Relaxed structures: ScZnInC2

In ScZnInC2, every In atom was replaced by Al, Au or Tl. Each began in the structure of ScZnInC2, and the atoms and the lattice relaxed within its symmetry.

ScZnInC2 (P-4m2), unstable to distortion according to a learned potential, relaxed in PBE (VASP):
{"group": "P-4m2", "cell": {"a": 3.823, "c": 5.381}, "sites": [["C", "2g", 0, 0.5, 0.2874], ["In", "1a", 0, 0, 0], ["Sc", "1c", 0.5, 0.5, 0.5], ["Zn", "1d", 0, 0, 0.5]]}

ScZnTlC2 (P-4m2), held on the lattice of ScZnInC2, relaxed in PBE (VASP):
{"group": "P-4m2", "cell": {"a": 3.824, "c": 5.38}, "sites": [["C", "2g", 0, 0.5, 0.3006], ["Sc", "1c", 0.5, 0.5, 0.5], ["Tl", "1a", 0, 0, 0], ["Zn", "1d", 0, 0, 0.5]]}
